Relaxed structures from a DFT study of an O vacancy near the interface of HfO2 on GaN(0001)

They can include metastable forms and reference structures, such as a clean host or a free molecule. Learned potentials proposed many of the starting structures, and made any amorphous part.

A periodic cell (Ga150H8Hf72N150O146), relaxed in HSE06:
526
Lattice="11.037 11.47 0 -11.92 11.47 0 0.3635 -0.1144 23.3649" pbc="T T T"
N -2.526 2.601 0.09
N 2.569 3.976 0.117
N -6.587 6.387 0.124
N 4.892 6.387 0.124
N 1.837 7.024 0.148
N -1.228 7.871 0.1
N -10.484 10.253 0.119
N 0.995 10.253 0.119
N -5.199 11.892 0.087
N 6.28 11.892 0.087
N -2.968 14.071 0.09
N -6.142 14.848 0.085
N 5.337 14.848 0.085
N 2.128 15.446 0.117
N 1.396 18.494 0.148
N -1.669 19.341 0.1
N 0.572 1.589 0.194
N -0.501 4.722 0.157
N -4.479 8.635 0.21
N 6.999 8.635 0.21
N -7.312 9.345 0.22
N 4.166 9.345 0.22
N 0.131 13.059 0.194
N -0.942 16.192 0.157
N -3.469 5.637 0.276
N -2.147 10.926 0.334
N 9.331 10.926 0.334
N -3.911 17.107 0.276
N -8.252 12.448 0.369
N 3.226 12.448 0.369
Ga 4.373 4.57 0.723
Ga 0.555 8.428 0.706
Ga -2.66 9.077 0.727
Ga 3.932 16.04 0.723
Ga 0.113 19.898 0.706
Ga -3.101 20.547 0.727
Ga -0.744 2.91 0.826
Ga 1.262 5.261 0.804
Ga -1.644 6.108 0.829
Ga -5.638 10.077 0.847
Ga 5.84 10.077 0.847
Ga -8.681 10.596 0.769
Ga 2.798 10.596 0.769
Ga -3.434 12.315 0.791
Ga 8.044 12.315 0.791
Ga -1.186 14.38 0.826
Ga -4.372 15.257 0.783
Ga 7.106 15.257 0.783
Ga 0.82 16.731 0.804
Ga -2.085 17.578 0.829
Ga -4.847 6.86 0.948
Ga 3.555 7.608 0.896
Ga -6.528 13.097 0.873
Ga 4.951 13.097 0.873
Ga -9.673 13.671 0.903
Ga 1.806 13.671 0.903
Ga -5.288 18.33 0.948
Ga 3.114 19.078 0.896
Ga -11.813 11.386 0.992
Ga -0.335 11.386 0.992
N 4.444 4.575 2.722
N 0.513 8.392 2.71
N -2.596 9.135 2.727
N 4.003 16.045 2.722
N 0.072 19.862 2.71
N -3.038 20.605 2.727
N -0.8 3.002 2.795
N -3.903 3.815 2.756
N 1.357 5.317 2.767
N -1.701 6.102 2.783
N 3.578 7.621 2.822
N -5.652 9.976 2.8
N 5.827 9.976 2.8
N -8.748 10.667 2.763
N 2.73 10.667 2.763
N -3.451 12.233 2.756
N 8.028 12.233 2.756
N -6.54 13.011 2.805
N 4.939 13.011 2.805
N -9.65 13.728 2.837
N 1.828 13.728 2.837
N -1.242 14.473 2.795
N -4.344 15.285 2.756
N 0.916 16.787 2.767
N -2.142 17.572 2.783
N 3.136 19.091 2.822
N -4.814 6.856 2.851
N -0.374 11.415 2.889
N -5.255 18.326 2.851
N -0.815 22.885 2.889
Ga -2.576 2.536 3.411
Ga 2.697 4.06 3.405
Ga -0.394 4.801 3.414
Ga -3.458 5.588 3.43
Ga 4.888 6.334 3.43
Ga 1.797 7.105 3.401
Ga -1.254 7.895 3.384
Ga -4.347 8.666 3.413
Ga 7.131 8.666 3.413
Ga -7.421 9.418 3.406
Ga 4.058 9.418 3.406
Ga -10.496 10.138 3.427
Ga 0.983 10.138 3.427
Ga -2.169 10.912 3.413
Ga 9.31 10.912 3.413
Ga -5.207 11.743 3.429
Ga 6.271 11.743 3.429
Ga -8.309 12.449 3.409
Ga 3.169 12.449 3.409
Ga -3.018 14.006 3.411
Ga -6.123 14.806 3.395
Ga 5.355 14.806 3.395
Ga 2.256 15.53 3.405
Ga -0.835 16.271 3.414
Ga -3.9 17.058 3.43
Ga 4.447 17.804 3.43
Ga 1.355 18.575 3.401
Ga -1.695 19.365 3.384
Ga 0.505 1.748 3.466
Ga 0.064 13.218 3.466
N 0.499 1.76 5.405
N 2.707 4.064 5.365
N -0.387 4.817 5.378
N -3.465 5.593 5.381
N 4.911 6.353 5.376
N 1.814 7.111 5.365
N -1.261 7.885 5.355
N -4.346 8.648 5.369
N 7.132 8.648 5.369
N -7.43 9.404 5.364
N 4.048 9.404 5.364
N 0.955 10.158 5.381
N -2.153 10.925 5.368
N 9.326 10.925 5.368
N -5.216 11.709 5.372
N 6.262 11.709 5.372
N -8.316 12.459 5.36
N 3.163 12.459 5.36
N 0.058 13.23 5.405
N -3.02 13.997 5.376
N 8.459 13.997 5.376
N -6.114 14.78 5.351
N 5.365 14.78 5.351
N 2.265 15.534 5.365
N -0.828 16.287 5.378
N -3.907 17.063 5.381
N 4.47 17.823 5.376
N 1.372 18.581 5.365
N -1.703 19.355 5.355
N 0.514 21.628 5.381
Ga 2.278 2.268 5.982
Ga -0.819 3.041 6.032
Ga 4.476 4.572 5.991
Ga 1.377 5.331 6.008
Ga -1.698 6.105 6.01
Ga -4.799 6.87 6.006
Ga 6.679 6.87 6.006
Ga 3.582 7.628 5.998
Ga 0.495 8.381 6.017
Ga -2.586 9.149 6.021
Ga 8.892 9.149 6.021
Ga -5.669 9.92 6
Ga 5.81 9.92 6
Ga -8.755 10.674 5.996
Ga 2.724 10.674 5.996
Ga -0.383 11.435 5.996
Ga 11.095 11.435 5.996
Ga -3.456 12.208 6.013
Ga 8.022 12.208 6.013
Ga -6.546 12.982 5.969
Ga 4.932 12.982 5.969
Ga 1.836 13.738 5.982
Ga -1.26 14.511 6.032
Ga -4.345 15.275 5.995
Ga 7.134 15.275 5.995
Ga 4.035 16.042 5.991
Ga 0.936 16.801 6.008
Ga -2.139 17.575 6.01
Ga 3.141 19.098 5.998
Ga 0.053 19.851 6.017
N 2.279 2.269 7.927
N 4.488 4.571 7.935
N -5.676 9.912 7.95
N 5.802 9.912 7.95
N -8.761 10.677 7.944
N 2.717 10.677 7.944
N -0.384 11.453 7.949
N 11.094 11.453 7.949
N -6.536 12.965 7.91
N 4.942 12.965 7.91
N 1.838 13.739 7.927
N -4.336 15.269 7.948
N 7.143 15.269 7.948
N 4.047 16.041 7.935
N -0.809 3.047 8.006
N 1.379 5.333 7.975
N -1.704 6.103 7.974
N -4.803 6.874 7.968
N 6.675 6.874 7.968
N 3.578 7.626 7.961
N 0.486 8.383 7.975
N -2.587 9.156 7.979
N 8.891 9.156 7.979
N -3.454 12.194 7.967
N 8.025 12.194 7.967
N -1.251 14.517 8.006
N 0.938 16.803 7.975
N -2.145 17.573 7.974
N 3.137 19.096 7.961
N 0.044 19.853 7.975
Ga 2.727 4.048 8.543
Ga -8.301 12.471 8.535
Ga 3.177 12.471 8.535
Ga -6.114 14.744 8.533
Ga 5.365 14.744 8.533
Ga 2.285 15.518 8.543
Ga 0.532 1.75 8.591
Ga -0.386 4.847 8.635
Ga -3.477 5.596 8.582
Ga 4.905 6.355 8.592
Ga 1.818 7.121 8.604
Ga -1.283 7.882 8.642
Ga -4.354 8.662 8.631
Ga 7.125 8.662 8.631
Ga -7.435 9.409 8.593
Ga 4.043 9.409 8.593
Ga 0.941 10.183 8.561
Ga -2.126 10.928 8.635
Ga 9.353 10.928 8.635
Ga -5.23 11.686 8.582
Ga 6.248 11.686 8.582
Ga 0.09 13.22 8.591
Ga -3.029 13.975 8.581
Ga 8.449 13.975 8.581
Ga -0.827 16.317 8.635
Ga -3.919 17.066 8.582
Ga 4.463 17.825 8.592
Ga 1.377 18.591 8.604
Ga -1.725 19.352 8.642
Ga 0.499 21.653 8.561
N 2.761 4.037 10.48
N -3.501 5.587 10.532
N -7.45 9.416 10.549
N 4.028 9.416 10.549
N 0.935 10.198 10.496
N -5.222 11.671 10.528
N 6.256 11.671 10.528
N -8.279 12.479 10.46
N 3.199 12.479 10.46
N -6.107 14.724 10.459
N 5.371 14.724 10.459
N 2.319 15.507 10.48
N -3.943 17.057 10.532
N 0.493 21.668 10.496
N 0.564 1.764 10.565
N -0.377 4.856 10.646
N 4.877 6.355 10.559
N 1.796 7.117 10.587
N -1.291 7.881 10.6
N -4.365 8.675 10.585
N 7.113 8.675 10.585
N -2.101 10.935 10.599
N 9.377 10.936 10.599
N 0.122 13.234 10.565
N -3.03 13.953 10.552
N 8.448 13.953 10.552
N -0.818 16.326 10.646
N 4.436 17.825 10.559
N 1.355 18.587 10.587
N -1.733 19.351 10.6
Ga -4.374 15.255 11.05
Ga 7.105 15.255 11.05
Ga 2.367 2.268 11.122
Ga -0.807 3.027 11.067
Ga 4.523 4.528 11.114
Ga 1.465 5.28 11.129
Ga -4.813 6.893 11.143
Ga 6.665 6.893 11.143
Ga 0.467 8.45 11.116
Ga -8.773 10.719 11.08
Ga 2.705 10.719 11.08
Ga 1.926 13.738 11.122
Ga -1.248 14.497 11.067
Ga 4.081 15.998 11.114
Ga 1.023 16.75 11.129
Ga 0.026 19.92 11.116
Ga 3.563 7.655 11.187
Ga -0.342 11.45 11.248
Ga 11.137 11.45 11.248
Ga -3.48 12.138 11.161
Ga 7.999 12.138 11.161
Ga -6.526 12.96 11.159
Ga 4.952 12.96 11.159
Ga 3.122 19.126 11.187
Ga -1.778 6.122 11.293
Ga -2.601 9.159 11.334
Ga 8.877 9.159 11.334
Ga -5.708 9.938 11.264
Ga 5.77 9.938 11.264
Ga -2.219 17.592 11.293
O -0.885 2.788 12.916
O 2.051 5.271 12.943
H -2.626 9.251 12.89
H 8.853 9.251 12.89
O -8.978 11.029 12.863
O 2.501 11.029 12.863
O -1.327 14.258 12.916
O -4.409 15.151 12.92
O 7.069 15.151 12.92
O -7.128 15.693 12.941
O 4.35 15.693 12.941
O 1.61 16.741 12.943
O 2.496 2.395 13.017
O -5.074 6.89 12.985
O 6.404 6.89 12.985
O 0.633 8.629 12.989
O -6.557 12.742 12.961
O 4.921 12.742 12.961
O 2.054 13.865 13.017
O 0.192 20.099 12.989
O 0.332 0.084 13.12
O -2.212 6.244 13.068
O 3.392 7.864 13.073
O -5.834 9.919 13.124
O 5.645 9.919 13.124
O -0.109 11.554 13.12
O -3.615 12.079 13.084
O 7.863 12.079 13.084
O -2.653 17.714 13.068
O 2.95 19.334 13.073
Hf 1.535 7.05 13.89
Hf -3.109 13.938 13.894
Hf 8.37 13.938 13.894
Hf 1.093 18.52 13.89
Hf 0.692 1.933 13.981
Hf 0.251 13.403 13.981
Hf -5.052 5.095 14.085
Hf -5.493 16.565 14.085
Hf -6.339 8.036 14.18
Hf 5.139 8.036 14.18
Hf -8.005 12.296 14.167
Hf 3.474 12.296 14.167
Hf 3.334 4.343 14.331
Hf -10.253 10.205 14.331
Hf 1.225 10.205 14.331
Hf 2.892 15.813 14.331
O 4.699 6.032 14.611
Hf -4.603 11.086 14.612
Hf 6.876 11.086 14.612
O 4.257 17.502 14.611
O -0.038 5.993 14.69
O -0.479 17.463 14.69
O -2.489 4.096 15.045
Hf -2.049 6.189 15.004
O -4.669 9.011 14.984
O 6.809 9.011 14.984
O -2.93 15.566 15.045
Hf -2.49 17.659 15.004
O -10.046 12.28 15.146
O 1.432 12.28 15.146
O 1.477 3.416 15.196
O -8.401 10.46 15.168
O 3.078 10.46 15.168
O 1.036 14.886 15.196
O -1.021 1.836 15.359
O 2.414 5.915 15.422
O -1.462 13.306 15.359
O 1.973 17.385 15.422
O 1.446 8.289 15.472
O -6.354 11.854 15.546
O 5.125 11.854 15.546
O -4.182 13.177 15.494
O 7.297 13.177 15.494
O -7.95 14.002 15.45
O 3.529 14.002 15.45
O 1.005 19.759 15.472
O -4.046 6.287 15.555
O -4.487 17.757 15.555
O -0.154 10.168 15.796
O -5.899 15.558 15.777
O 5.58 15.558 15.777
O -0.596 21.638 15.796
O -2.942 10.74 15.869
O 8.536 10.74 15.869
O -7.194 8.381 16.105
O 4.284 8.381 16.105
O -1.792 7.946 16.223
O -2.233 19.416 16.223
Hf 0.697 4.955 16.328
Hf 0.255 16.425 16.328
Hf -3.64 8.874 16.661
Hf 7.838 8.874 16.661
Hf -1.203 11.655 16.675
Hf 10.276 11.655 16.675
Hf -5.903 13.692 16.696
Hf 5.576 13.692 16.696
Hf -2.101 3.145 16.892
O -1.501 5.271 16.856
Hf -7.291 10.386 16.858
Hf 4.188 10.386 16.858
Hf -2.542 14.615 16.892
O -1.942 16.741 16.856
Hf 2.983 7.124 17.003
Hf -9.391 13.687 17.041
Hf 2.088 13.687 17.041
Hf 2.541 18.594 17.003
O -5.252 10.162 17.149
O 6.227 10.162 17.149
Hf -0.002 8.588 17.165
Hf -0.443 20.058 17.165
O 4.656 5.863 17.316
O 4.215 17.333 17.316
O 2.433 4.348 17.357
Hf -4.797 5.459 17.411
O 1.991 15.818 17.357
Hf -5.239 16.929 17.411
O 0.844 1.219 17.546
O 0.736 6.603 17.498
O 0.403 12.689 17.546
O 0.295 18.073 17.498
O -0.106 3.622 17.622
O -4.374 14.919 17.569
O 7.104 14.919 17.569
O -0.547 15.092 17.622
O -8.37 11.989 17.71
O 3.108 11.989 17.71
O -4.557 7.498 17.888
O 6.922 7.498 17.888
O 2.065 8.897 17.86
O 1.624 20.367 17.86
O -2.113 12.917 18.031
O 9.366 12.917 18.031
O -7.494 14.295 18.101
O 3.985 14.295 18.101
O -0.849 10.201 18.184
O -1.29 21.671 18.184
O -5.803 12.39 18.349
O 5.676 12.39 18.349
O -3.281 9.577 18.673
O 8.197 9.577 18.673
Hf 3.83 4.731 18.8
O -3.069 5.792 18.828
Hf 3.388 16.201 18.8
O -3.511 17.262 18.828
Hf -1.104 5.617 18.862
O -7.063 9.85 18.854
O 4.416 9.85 18.854
Hf -1.546 17.088 18.862
O 3.069 6.716 19.071
O -1.036 7.643 19.119
O 2.627 18.186 19.071
O -1.477 19.113 19.119
Hf 0.052 2.265 19.196
Hf -5.102 10.566 19.17
Hf 6.377 10.566 19.17
Hf -0.39 13.735 19.196
O -6.051 16.311 19.242
O 5.428 16.311 19.242
O 2.129 2.744 19.33
O 1.687 14.214 19.33
Hf -7.578 12.619 19.614
Hf 3.9 12.619 19.614
O -1.403 3.721 19.653
Hf -3.574 7.589 19.712
Hf -8.626 8.916 19.718
Hf 2.853 8.916 19.718
O -1.844 15.191 19.653
Hf -4.016 19.059 19.712
Hf -1.829 10.476 19.95
Hf 9.649 10.476 19.95
O -0.07 0.561 20.306
O -0.512 12.031 20.306
O -5.044 8.91 20.435
O 6.435 8.91 20.435
O -9.144 10.694 20.372
O 2.335 10.694 20.372
O -3.556 11.635 20.433
O 7.922 11.635 20.433
O -6.199 11.532 20.74
O 5.28 11.532 20.74
O -6.365 13.973 20.695
O 5.114 13.973 20.695
O 1.365 5.116 20.783
O 0.923 16.586 20.783
O 1.355 7.887 20.855
O 0.914 19.357 20.855
O 3.91 4.702 20.954
O -2.438 8.736 20.989
O 3.468 16.172 20.954
O -2.879 20.206 20.989
O -1.411 5.897 21.073
O -7.477 7.921 21.132
O 4.002 7.921 21.132
O -1.852 17.367 21.073
O -4.592 6.458 21.181
Hf -5.758 15.876 21.151
Hf 5.72 15.876 21.151
O -5.034 17.928 21.181
O 0.198 2.844 21.296
Hf -0.637 7.828 21.297
O -0.322 9.865 21.25
O -8.963 12.944 21.324
O 2.515 12.944 21.324
O -0.244 14.314 21.296
O -3.984 14.879 21.282
O 7.494 14.879 21.282
Hf -1.078 19.298 21.297
O -0.763 21.335 21.25
Hf 2.141 3.339 21.438
Hf 2.643 6.436 21.442
Hf 1.7 14.809 21.438
Hf 2.201 17.906 21.442
Hf -4.82 12.808 21.5
Hf 6.659 12.808 21.5
Hf -10.478 11.41 21.617
Hf 1.001 11.41 21.617
Hf -1.478 3.924 21.682
Hf -1.919 15.394 21.682
Hf -5.698 8.022 22.069
Hf 5.78 8.022 22.069
H -3.209 5.758 22.651
H -1.676 10.809 22.691
H 9.802 10.809 22.691
H -7.944 12.439 22.718
H 3.534 12.439 22.718
H -3.65 17.228 22.651
